Computed properties of Sc6IrRu3Tl2 (I4mm)

Sc6IrRu3Tl2 was built from Sc3Ru2In (P4/mmm; itself a constructed crystal) by replacing In by Al, then replacing Al by Tl, then replacing 25% of the Ru by Ir in an ordered pattern.

Method
The geometry is from r2SCAN (our DFT code, 500 eV cutoff) under symmetry constraints. Values from PBEsol (our DFT code), the machine-learned potential PET-OMat-S and SG4 (VASP) follow a separate relaxation.

Computing times, on virtual CPUs of a shared AMD EPYC server
Method | k-points | One run
r2SCAN (our DFT code) | 7×7×7 | 2.4 min on 1 CPU
PBEsol (our DFT code) | 7×7×7 | 77 s on 1 CPU
SG4 (VASP) | 7×7×7 | not given
PET-OMat-S | n/a | under 1 s on 1 CPU
One run is the wall time to compute the 12-atom cell from scratch, at fixed geometry with those k-points, plus any analysis of its bands, orbitals and charges, which differs between methods.

SG4 is a GGA for solids, built on the semiclassical atom's expansion to fourth order. The density of states is a broadened average over interpolated bands, and can be 20% or more from the value at the Fermi level itself.

Structure
Tetragonal, I4mm (No. 107), with a = 4.615 Å, c = 20.885 Å
Sc 4b (0, 1/2, 0.4988), 4b (0, 1/2, 0.1485), 4b (0, 1/2, 0.3521)
Ir 2a (0, 0, 0.0770)
Ru 2a (0, 0, 0.5780), 2a (0, 0, 0.4219), 2a (0, 0, 0.9219)
Tl 2a (0, 0, 0.2526), 2a (0, 0, 0.7497)

Properties
Property | Method and value
Formation energy (eV/atom) | r2SCAN gives −0.683, PBEsol gives −0.611, PET-OMat-S gives −0.586, SG4 gives −0.581
Volume per atom (Å³) | r2SCAN gives 18.53, PBEsol gives 18.07, PET-OMat-S gives 18.84, SG4 gives 18.14
Bulk modulus (GPa) | PBEsol gives 115, PET-OMat-S gives 95
Density of states within 0.4 eV of E_F (states/eV per atom) | r2SCAN gives 0.38, PBEsol gives 0.42, SG4 gives 0.41
Shear modulus (GPa) | PBEsol gives 56, PET-OMat-S gives 47
Debye temperature from elasticity (K) | PBEsol gives 317, PET-OMat-S gives 293

It has no band gap in r2SCAN.

Stability
At 0 K, r2SCAN finds no imaginary vibration at the zone centre. Its r2SCAN energy of mixing from Sc3Ru2Tl and Sc3Ir2Tl in the P4/mmm structure is −14 meV/atom.